Relaxed structures from a DFT study of Sn on Al's site at the 1/2⟨110⟩ edge dislocation in Al (Fm-3m)

They can include metastable forms and reference structures, such as a clean host or a free molecule. Learned potentials proposed many of the starting structures, and made any amorphous part.

The defect in the dipole's cell (Al743Sn), relaxed in PBEsol with the first 502 atoms held:
744
Lattice="44.2214 0 0 0.0733 27.8419 2.4589 0 0 9.8355" pbc="T T T"
Al 5.705 1.381 0.748
Al 17.616 1.38 0.744
Al 8.663 1.494 0.717
Al 11.652 1.538 0.703
Al 14.649 1.497 0.713
Al 26.454 0.918 0.82
Al 23.516 1.069 0.798
Al 2.763 1.239 0.775
Al 20.571 1.227 0.774
Al 23.913 7.932 0.781
Al 21.132 8.079 0.795
Al 18.395 8.247 0.841
Al 4.997 8.258 0.827
Al 7.69 8.405 0.917
Al 15.707 8.394 0.939
Al 10.361 8.413 1.019
Al 13.035 8.398 1.031
Al 7.086 3.719 1.524
Al 16.238 3.718 1.517
Al 10.112 3.793 1.476
Al 13.195 3.79 1.47
Al 25.085 3.265 1.61
Al 22.164 3.411 1.589
Al 4.118 3.578 1.564
Al 19.221 3.568 1.561
Al 25.406 10.202 1.598
Al 22.637 10.352 1.61
Al 3.505 10.539 1.625
Al 19.889 10.521 1.634
Al 28.343 17.11 1.567
Al 25.61 17.272 1.602
Al 22.864 17.443 1.628
Al 0.529 17.454 1.637
Al 3.306 17.599 1.646
Al 20.097 17.596 1.641
Al 6.101 17.719 1.649
Al 17.312 17.719 1.646
Al 8.904 17.8 1.65
Al 11.71 17.828 1.65
Al 14.514 17.8 1.649
Al 6.241 10.697 1.658
Al 17.155 10.689 1.668
Al 8.977 10.79 1.696
Al 11.7 10.8 1.716
Al 14.421 10.78 1.704
Al 11.655 6.036 2.095
Al 8.524 6.027 2.199
Al 14.783 6.018 2.173
Al 32.456 19.421 2.204
Al 35.13 19.397 2.23
Al 5.454 5.922 2.335
Al 17.883 5.912 2.322
Al 29.784 19.413 2.287
Al 37.802 19.424 2.337
Al 23.745 5.62 2.411
Al 20.845 5.761 2.386
Al 24.095 12.63 2.425
Al 21.346 12.799 2.448
Al 27.1 19.546 2.389
Al 40.5 19.578 2.42
Al 24.37 19.717 2.442
Al 1.468 26.739 2.443
Al 22.008 26.727 2.445
Al 4.394 26.88 2.424
Al 19.069 26.879 2.423
Al 7.321 27.003 2.404
Al 16.133 27.007 2.401
Al 4.802 12.976 2.467
Al 18.598 12.964 2.473
Al 7.563 13.094 2.491
Al 10.326 13.146 2.512
Al 13.083 13.143 2.515
Al 15.841 13.085 2.497
Al 43.249 19.729 2.456
Al 1.818 19.867 2.466
Al 21.592 19.866 2.459
Al 4.633 19.992 2.464
Al 18.784 19.995 2.46
Al 7.463 20.091 2.46
Al 10.297 20.148 2.455
Al 13.13 20.15 2.454
Al 15.961 20.096 2.456
Al 27.911 26.417 2.5
Al 24.955 26.569 2.469
Al 22.045 1.147 3.245
Al 4.233 1.311 3.221
Al 19.095 1.305 3.219
Al 7.181 1.444 3.191
Al 16.135 1.446 3.186
Al 10.153 1.526 3.166
Al 13.155 1.528 3.164
Al 22.517 8.003 3.244
Al 25.527 14.91 3.235
Al 24.986 0.992 3.268
Al 19.757 8.16 3.271
Al 6.349 8.34 3.325
Al 17.047 8.333 3.343
Al 22.78 15.08 3.26
Al 20.027 15.244 3.281
Al 3.373 15.255 3.282
Al 6.145 15.385 3.292
Al 17.263 15.379 3.293
Al 8.927 15.467 3.3
Al 11.709 15.494 3.305
Al 14.488 15.464 3.302
Al 26.151 21.96 3.344
Al 41.551 21.98 3.324
Al 0.233 22.114 3.297
Al 23.22 22.108 3.301
Al 3.112 22.243 3.283
Al 20.329 22.245 3.282
Al 5.983 22.359 3.272
Al 8.851 22.444 3.263
Al 14.583 22.448 3.261
Al 17.453 22.364 3.269
Al 11.717 22.477 3.258
Al 9.027 8.428 3.433
Al 38.572 21.845 3.403
Al 11.697 8.394 3.499
Al 14.37 8.41 3.452
Al 29.195 21.825 3.464
Al 32.335 21.783 3.596
Al 35.453 21.777 3.557
Al 11.652 3.796 3.923
Al 20.697 3.488 4.035
Al 17.735 3.647 4
Al 5.596 3.651 4.005
Al 8.59 3.769 3.958
Al 14.726 3.768 3.95
Al 29.711 17.058 4.007
Al 26.977 17.185 4.044
Al 23.627 3.337 4.059
Al 24.019 10.274 4.062
Al 21.261 10.434 4.079
Al 4.874 10.62 4.099
Al 18.521 10.609 4.109
Al 15.787 10.747 4.146
Al 7.609 10.757 4.136
Al 24.239 17.359 4.075
Al 43.371 17.377 4.088
Al 1.915 17.529 4.102
Al 21.483 17.522 4.095
Al 4.702 17.663 4.107
Al 18.706 17.662 4.103
Al 7.502 17.765 4.108
Al 10.307 17.821 4.109
Al 13.113 17.821 4.108
Al 15.914 17.766 4.107
Al 39.931 24.183 4.148
Al 24.828 24.307 4.126
Al 42.873 24.327 4.119
Al 1.567 24.467 4.101
Al 21.895 24.46 4.102
Al 4.472 24.598 4.084
Al 18.979 24.6 4.082
Al 7.372 24.71 4.068
Al 16.072 24.715 4.065
Al 10.271 24.779 4.057
Al 13.17 24.782 4.056
Al 10.341 10.801 4.169
Al 13.059 10.794 4.173
Al 30.812 24.04 4.214
Al 33.891 24.019 4.233
Al 27.795 24.149 4.164
Al 36.945 24.056 4.194
Al 10.096 6.039 4.586
Al 13.213 6.032 4.57
Al 6.968 5.985 4.738
Al 16.353 5.978 4.715
Al 31.12 19.407 4.694
Al 33.794 19.418 4.661
Al 36.464 19.389 4.739
Al 19.376 5.836 4.822
Al 3.973 5.853 4.828
Al 28.445 19.463 4.802
Al 39.144 19.496 4.844
Al 11.724 27.094 4.846
Al 25.187 5.554 4.878
Al 22.299 5.689 4.859
Al 25.473 12.552 4.875
Al 22.72 12.714 4.894
Al 3.424 12.899 4.914
Al 19.973 12.884 4.919
Al 6.181 13.042 4.938
Al 17.221 13.032 4.944
Al 25.742 19.634 4.881
Al 41.868 19.656 4.902
Al 0.419 19.799 4.922
Al 22.986 19.793 4.912
Al 3.223 19.931 4.925
Al 20.191 19.933 4.919
Al 6.047 20.046 4.921
Al 17.374 20.05 4.917
Al 8.88 20.126 4.916
Al 14.546 20.129 4.914
Al 11.713 20.156 4.913
Al 26.432 26.49 4.943
Al 23.481 26.648 4.915
Al 44.226 26.667 4.911
Al 2.931 26.811 4.892
Al 20.538 26.804 4.893
Al 5.857 26.946 4.872
Al 17.601 26.947 4.871
Al 8.787 27.05 4.854
Al 14.664 27.054 4.852
Al 8.945 13.128 4.961
Al 14.462 13.121 4.967
Al 11.705 13.151 4.976
Al 29.393 26.355 4.975
Al 8.663 1.494 5.635
Al 11.652 1.538 5.621
Al 14.649 1.497 5.631
Al 26.454 0.919 5.738
Al 23.516 1.069 5.716
Al 2.763 1.239 5.692
Al 20.571 1.227 5.692
Al 5.705 1.381 5.666
Al 17.616 1.38 5.662
Al 23.913 7.932 5.698
Al 21.132 8.079 5.712
Al 4.997 8.258 5.745
Al 26.903 14.833 5.681
Al 24.154 14.994 5.707
Al 1.99 15.178 5.734
Al 21.405 15.164 5.73
Al 4.758 15.325 5.746
Al 18.647 15.317 5.747
Al 1.674 22.179 5.749
Al 21.772 22.178 5.749
Al 4.548 22.304 5.736
Al 18.89 22.308 5.734
Al 7.418 22.407 5.726
Al 16.018 22.412 5.723
Al 10.284 22.468 5.719
Al 13.15 22.47 5.718
Al 18.395 8.247 5.759
Al 7.69 8.405 5.835
Al 7.536 15.433 5.756
Al 15.876 15.428 5.757
Al 10.318 15.488 5.762
Al 13.099 15.486 5.763
Al 27.652 21.885 5.85
Al 40.076 21.911 5.812
Al 24.678 22.036 5.776
Al 43.008 22.048 5.767
Al 10.361 8.413 5.937
Al 13.035 8.397 5.948
Al 15.707 8.394 5.856
Al 37.025 21.797 5.938
Al 30.769 21.792 6.005
Al 33.892 21.778 6.059
Al 7.086 3.719 6.442
Al 16.238 3.718 6.435
Al 10.112 3.792 6.393
Al 13.195 3.789 6.388
Al 25.085 3.265 6.528
Al 22.164 3.411 6.507
Al 4.118 3.578 6.481
Al 19.221 3.568 6.479
Al 25.406 10.202 6.516
Al 22.637 10.352 6.528
Al 3.505 10.539 6.543
Al 28.343 17.11 6.485
Al 25.61 17.272 6.52
Al 22.864 17.443 6.545
Al 20.435 24.532 6.55
Al 5.922 24.658 6.534
Al 17.525 24.662 6.532
Al 8.822 24.752 6.52
Al 11.72 24.79 6.514
Al 14.621 24.756 6.518
Al 19.889 10.521 6.552
Al 6.241 10.697 6.576
Al 17.155 10.689 6.586
Al 8.977 10.79 6.614
Al 11.7 10.8 6.634
Al 14.421 10.78 6.622
Al 0.529 17.454 6.555
Al 3.306 17.599 6.564
Al 20.097 17.596 6.559
Al 6.101 17.719 6.567
Al 17.312 17.719 6.564
Al 8.904 17.8 6.567
Al 11.71 17.828 6.567
Al 14.514 17.8 6.566
Al 29.296 24.082 6.648
Al 38.444 24.113 6.628
Al 26.307 24.227 6.601
Al 41.407 24.255 6.591
Al 0.112 24.398 6.568
Al 23.359 24.385 6.572
Al 3.02 24.534 6.551
Al 32.348 24.023 6.691
Al 35.428 24.026 6.677
Al 11.655 6.036 7.013
Al 8.525 6.027 7.116
Al 14.782 6.018 7.09
Al 32.456 19.421 7.122
Al 35.13 19.397 7.148
Al 17.883 5.912 7.24
Al 29.784 19.413 7.205
Al 23.745 5.62 7.328
Al 20.845 5.761 7.304
Al 5.454 5.922 7.253
Al 24.095 12.63 7.343
Al 37.801 19.424 7.254
Al 27.1 19.546 7.307
Al 40.499 19.578 7.338
Al 4.394 26.88 7.342
Al 19.069 26.879 7.341
Al 7.321 27.003 7.321
Al 16.133 27.007 7.319
Al 10.255 27.081 7.307
Al 13.195 27.084 7.307
Al 21.346 12.799 7.365
Al 4.802 12.976 7.385
Al 18.598 12.964 7.391
Al 7.563 13.094 7.408
Al 10.326 13.146 7.43
Al 13.083 13.143 7.433
Al 15.841 13.085 7.415
Al 24.37 19.717 7.36
Al 43.249 19.729 7.374
Al 1.818 19.867 7.383
Al 21.592 19.866 7.376
Al 4.633 19.992 7.382
Al 18.784 19.995 7.377
Al 7.463 20.091 7.377
Al 10.297 20.148 7.373
Al 13.13 20.15 7.372
Al 15.961 20.096 7.374
Al 27.911 26.417 7.418
Al 24.955 26.569 7.387
Al 1.468 26.739 7.361
Al 22.008 26.727 7.363
Al 4.233 1.311 8.139
Al 19.095 1.305 8.136
Al 7.181 1.444 8.108
Al 16.135 1.446 8.104
Al 10.153 1.526 8.083
Al 13.154 1.528 8.081
Al 24.986 0.992 8.185
Al 22.045 1.147 8.163
Al 22.518 8.003 8.161
Al 19.757 8.159 8.188
Al 6.349 8.34 8.242
Al 25.527 14.91 8.153
Al 22.78 15.08 8.178
Al 20.027 15.244 8.198
Al 3.373 15.255 8.199
Al 6.145 15.385 8.21
Al 17.263 15.379 8.211
Al 8.927 15.467 8.218
Al 11.709 15.494 8.223
Al 14.488 15.464 8.22
Al 41.551 21.98 8.242
Al 0.233 22.114 8.215
Al 23.22 22.108 8.219
Al 3.112 22.243 8.201
Al 20.329 22.245 8.2
Al 5.983 22.359 8.19
Al 8.851 22.444 8.18
Al 14.583 22.448 8.178
Al 17.453 22.364 8.187
Al 11.717 22.477 8.176
Al 17.047 8.334 8.26
Al 38.571 21.845 8.321
Al 26.151 21.96 8.262
Al 9.026 8.428 8.35
Al 11.697 8.394 8.416
Al 14.37 8.41 8.369
Al 29.195 21.825 8.382
Al 32.335 21.783 8.514
Al 35.454 21.777 8.475
Al 11.652 3.796 8.841
Al 17.735 3.647 8.917
Al 5.597 3.651 8.922
Al 8.59 3.769 8.875
Al 14.726 3.768 8.867
Al 29.711 17.058 8.924
Al 23.627 3.337 8.976
Al 20.697 3.488 8.953
Al 24.019 10.274 8.979
Al 21.261 10.434 8.996
Al 4.874 10.62 9.017
Al 18.522 10.609 9.026
Al 26.977 17.185 8.961
Al 24.239 17.359 8.993
Al 43.371 17.377 9.005
Al 1.915 17.529 9.019
Al 21.483 17.522 9.012
Al 4.702 17.663 9.024
Al 18.706 17.662 9.021
Al 7.502 17.765 9.025
Al 10.307 17.821 9.026
Al 13.113 17.821 9.025
Al 15.914 17.766 9.024
Al 24.828 24.307 9.044
Al 42.874 24.327 9.037
Al 1.567 24.467 9.018
Al 21.895 24.46 9.019
Al 4.472 24.598 9.001
Al 18.979 24.6 8.999
Al 7.372 24.71 8.985
Al 16.072 24.715 8.983
Al 10.271 24.779 8.975
Al 13.17 24.782 8.974
Al 15.787 10.747 9.063
Al 7.609 10.757 9.053
Al 10.341 10.801 9.086
Al 13.059 10.794 9.09
Al 30.812 24.04 9.132
Al 27.795 24.149 9.081
Al 36.945 24.057 9.111
Al 39.931 24.182 9.066
Al 33.891 24.019 9.151
Al 10.095 6.039 9.503
Al 13.213 6.032 9.488
Al 16.352 5.978 9.631
Al 31.12 19.407 9.612
Al 33.794 19.418 9.578
Al 19.376 5.836 9.739
Al 3.973 5.853 9.745
Al 6.968 5.985 9.654
Al 36.464 19.389 9.656
Al 28.445 19.463 9.719
Al 25.187 5.554 9.795
Al 22.299 5.689 9.777
Al 25.473 12.552 9.792
Al 22.72 12.714 9.812
Al 3.424 12.899 9.832
Al 19.973 12.884 9.837
Al 39.145 19.496 9.761
Al 25.742 19.634 9.798
Al 41.868 19.656 9.819
Al 0.419 19.799 9.839
Al 22.986 19.793 9.829
Al 3.223 19.932 9.842
Al 20.191 19.933 9.836
Al 6.047 20.046 9.838
Al 17.374 20.05 9.834
Al 8.88 20.126 9.833
Al 14.546 20.129 9.831
Al 11.713 20.156 9.83
Al 23.481 26.648 9.833
Al 44.226 26.667 9.828
Al 2.931 26.811 9.81
Al 20.538 26.804 9.81
Al 5.857 26.946 9.79
Al 17.601 26.948 9.788
Al 8.787 27.05 9.771
Al 11.724 27.094 9.764
Al 14.664 27.054 9.77
Al 6.181 13.042 9.855
Al 17.221 13.032 9.861
Al 8.945 13.128 9.878
Al 14.462 13.122 9.884
Al 11.705 13.151 9.893
Al 29.393 26.355 9.893
Al 26.432 26.49 9.86
Al 26.903 14.833 10.599
Al 24.154 14.994 10.624
Al 21.405 15.164 10.648
Al 7.418 22.407 10.643
Al 16.018 22.412 10.64
Al 10.284 22.468 10.636
Al 13.15 22.47 10.635
Al 1.99 15.178 10.651
Al 4.758 15.325 10.664
Al 18.647 15.317 10.664
Al 7.536 15.433 10.673
Al 15.876 15.428 10.674
Al 10.318 15.488 10.68
Al 13.099 15.486 10.681
Al 40.076 21.911 10.729
Al 24.677 22.036 10.693
Al 43.008 22.048 10.684
Al 1.674 22.179 10.666
Al 21.772 22.178 10.667
Al 4.548 22.304 10.654
Al 18.89 22.308 10.651
Al 27.652 21.885 10.767
Al 30.769 21.792 10.922
Al 37.025 21.797 10.855
Al 33.892 21.778 10.976
Al 17.525 24.662 11.449
Al 8.822 24.751 11.437
Al 11.72 24.79 11.431
Al 14.621 24.756 11.435
Al 38.444 24.113 11.545
Al 26.307 24.227 11.519
Al 41.407 24.255 11.508
Al 0.112 24.398 11.485
Al 23.359 24.385 11.489
Al 3.02 24.534 11.468
Al 20.435 24.532 11.468
Al 5.922 24.658 11.452
Al 32.348 24.023 11.608
Al 35.428 24.026 11.594
Al 29.296 24.082 11.565
Al 10.255 27.081 12.225
Al 13.195 27.084 12.224
Al 35.167 7.672 0.717
Al 38.092 7.739 0.713
Al 32.32 0.716 0.85
Al 29.387 0.793 0.84
Al 38.206 0.815 0.836
Al 41.139 0.942 0.811
Al 44.058 1.092 0.794
Al 29.536 7.712 0.782
Al 32.354 7.659 0.783
Al 26.719 7.806 0.78
Al 40.901 7.838 0.774
Al 43.702 7.967 0.773
Al 2.259 8.105 0.787
Al 35.266 0.73 0.852
Al 36.602 10.095 1.538
Al 31.076 17.032 1.532
Al 33.794 17.019 1.522
Al 36.521 17.036 1.546
Al 30.888 3.045 1.64
Al 33.778 2.999 1.639
Al 27.99 3.137 1.627
Al 36.698 3.051 1.639
Al 39.62 3.144 1.616
Al 42.51 3.293 1.604
Al 1.192 3.434 1.587
Al 30.988 10.011 1.591
Al 33.799 9.986 1.592
Al 28.19 10.086 1.592
Al 39.405 10.11 1.592
Al 42.203 10.237 1.595
Al 0.755 10.383 1.604
Al 39.258 17.14 1.585
Al 41.996 17.298 1.617
Al 32.34 5.331 2.437
Al 35.178 5.278 2.418
Al 38.147 5.349 2.409
Al 29.485 5.391 2.435
Al 26.621 5.492 2.425
Al 40.989 5.519 2.417
Al 43.853 5.65 2.407
Al 2.516 5.784 2.388
Al 32.403 12.329 2.392
Al 29.624 12.38 2.399
Al 35.183 12.357 2.39
Al 37.972 12.417 2.397
Al 26.853 12.483 2.409
Al 40.748 12.511 2.411
Al 43.515 12.661 2.426
Al 2.049 12.82 2.444
Al 30.878 26.305 2.528
Al 33.878 26.275 2.537
Al 36.865 26.328 2.521
Al 39.823 26.448 2.488
Al 42.763 26.591 2.462
Al 1.299 1.165 3.244
Al 30.931 7.681 3.244
Al 33.708 7.655 3.245
Sn 36.629 7.69 3.238
Al 28.122 7.754 3.241
Al 39.549 7.793 3.24
Al 25.313 7.866 3.239
Al 42.318 7.902 3.234
Al 0.878 8.035 3.237
Al 31.037 14.69 3.187
Al 33.792 14.675 3.179
Al 36.557 14.707 3.196
Al 28.279 14.769 3.21
Al 39.324 14.798 3.22
Al 42.079 14.939 3.245
Al 30.856 0.75 3.308
Al 33.793 0.713 3.314
Al 36.737 0.766 3.305
Al 27.921 0.851 3.29
Al 39.672 0.876 3.286
Al 42.595 1.021 3.264
Al 3.636 8.179 3.26
Al 0.612 15.099 3.266
Al 2.651 3.505 4.036
Al 32.436 17.023 3.981
Al 35.155 17.02 3.989
Al 37.89 17.076 4.024
Al 32.345 3.027 4.105
Al 35.241 3.019 4.106
Al 29.442 3.087 4.094
Al 38.153 3.096 4.093
Al 26.539 3.198 4.078
Al 41.05 3.231 4.074
Al 43.957 3.365 4.055
Al 29.582 10.044 4.051
Al 32.376 10.002 4.052
Al 26.795 10.14 4.053
Al 35.163 10.075 4.065
Al 38.044 10.132 4.063
Al 40.824 10.181 4.055
Al 43.599 10.31 4.058
Al 2.134 10.46 4.072
Al 40.626 17.219 4.061
Al 33.798 5.339 4.898
Al 28.057 5.437 4.891
Al 30.924 5.359 4.897
Al 39.528 5.472 4.882
Al 42.409 5.588 4.872
Al 1.068 5.717 4.859
Al 28.236 12.425 4.863
Al 31.008 12.352 4.855
Al 33.781 12.351 4.856
Al 36.577 12.383 4.856
Al 39.371 12.47 4.868
Al 42.137 12.587 4.878
Al 0.673 12.74 4.894
Al 41.295 26.519 4.933
Al 36.661 5.307 4.952
Al 32.375 26.279 4.995
Al 35.376 26.291 4.992
Al 38.347 26.382 4.965
Al 32.413 14.68 5.642
Al 35.173 14.685 5.646
Al 41.132 0.95 5.733
Al 44.057 1.093 5.712
Al 29.536 7.711 5.703
Al 32.356 7.666 5.705
Al 26.719 7.806 5.699
Al 40.901 7.844 5.696
Al 43.702 7.966 5.694
Al 2.259 8.105 5.704
Al 29.658 14.722 5.657
Al 37.941 14.745 5.668
Al 40.704 14.868 5.694
Al 43.456 15.019 5.716
Al 32.326 0.724 5.771
Al 35.266 0.731 5.772
Al 29.388 0.794 5.758
Al 38.205 0.817 5.757
Al 35.171 7.668 5.769
Al 38.093 7.735 5.765
Al 31.075 17.033 6.45
Al 33.794 17.019 6.441
Al 27.992 3.139 6.546
Al 39.599 3.17 6.541
Al 42.504 3.297 6.521
Al 1.19 3.435 6.505
Al 30.983 10.014 6.511
Al 33.78 9.999 6.509
Al 36.602 10.023 6.493
Al 28.189 10.085 6.512
Al 39.422 10.123 6.511
Al 42.208 10.239 6.515
Al 0.756 10.383 6.523
Al 36.521 17.037 6.464
Al 39.258 17.14 6.503
Al 41.996 17.299 6.535
Al 30.893 3.049 6.557
Al 33.795 3.023 6.564
Al 36.697 3.048 6.575
Al 26.622 5.492 7.343
Al 40.975 5.524 7.333
Al 43.849 5.652 7.325
Al 2.515 5.784 7.306
Al 32.4 12.333 7.313
Al 35.184 12.338 7.305
Al 29.624 12.38 7.318
Al 37.971 12.402 7.312
Al 26.853 12.483 7.327
Al 40.751 12.515 7.332
Al 43.515 12.661 7.345
Al 32.355 5.338 7.353
Al 35.225 5.342 7.379
Al 29.49 5.392 7.353
Al 38.103 5.412 7.371
Al 2.049 12.82 7.363
Al 30.879 26.307 7.447
Al 36.866 26.329 7.439
Al 39.823 26.448 7.408
Al 42.762 26.593 7.381
Al 33.878 26.274 7.455
Al 31.038 14.69 8.106
Al 33.794 14.669 8.098
Al 36.557 14.706 8.11
Al 28.279 14.769 8.128
Al 39.322 14.793 8.139
Al 30.855 0.75 8.224
Al 33.797 0.718 8.231
Al 36.737 0.765 8.228
Al 27.921 0.851 8.207
Al 39.669 0.882 8.202
Al 42.596 1.02 8.179
Al 1.299 1.165 8.161
Al 30.948 7.68 8.162
Al 33.764 7.659 8.16
Al 36.631 7.697 8.16
Al 28.128 7.754 8.159
Al 39.495 7.785 8.155
Al 25.313 7.866 8.156
Al 42.301 7.901 8.151
Al 0.873 8.035 8.155
Al 3.635 8.179 8.178
Al 42.079 14.939 8.164
Al 0.612 15.099 8.184
Al 35.195 10.007 8.946
Al 38.009 10.071 8.946
Al 32.437 17.021 8.9
Al 35.155 17.019 8.907
Al 37.89 17.075 8.942
Al 32.34 3.023 9.018
Al 35.244 3.035 9.028
Al 29.442 3.087 9.011
Al 38.15 3.112 9.016
Al 26.538 3.198 8.996
Al 41.057 3.227 8.986
Al 43.958 3.364 8.972
Al 2.652 3.505 8.953
Al 29.587 10.043 8.969
Al 32.388 9.995 8.971
Al 26.796 10.139 8.972
Al 40.811 10.173 8.973
Al 43.593 10.308 8.976
Al 2.133 10.459 8.99
Al 40.625 17.217 8.979
Al 33.774 5.327 9.812
Al 28.056 5.438 9.807
Al 30.919 5.356 9.813
Al 36.663 5.381 9.829
Al 39.554 5.46 9.799
Al 42.415 5.585 9.789
Al 1.069 5.717 9.775
Al 31.013 12.347 9.773
Al 33.794 12.324 9.769
Al 28.238 12.425 9.78
Al 36.577 12.38 9.757
Al 39.36 12.448 9.782
Al 42.133 12.583 9.796
Al 0.671 12.739 9.811
Al 32.376 26.281 9.913
Al 35.377 26.292 9.909
Al 38.346 26.383 9.882
Al 41.294 26.521 9.851
Al 29.659 14.721 10.575
Al 32.416 14.673 10.557
Al 35.174 14.682 10.56
Al 37.941 14.742 10.582
Al 40.702 14.862 10.61
Al 43.455 15.018 10.633
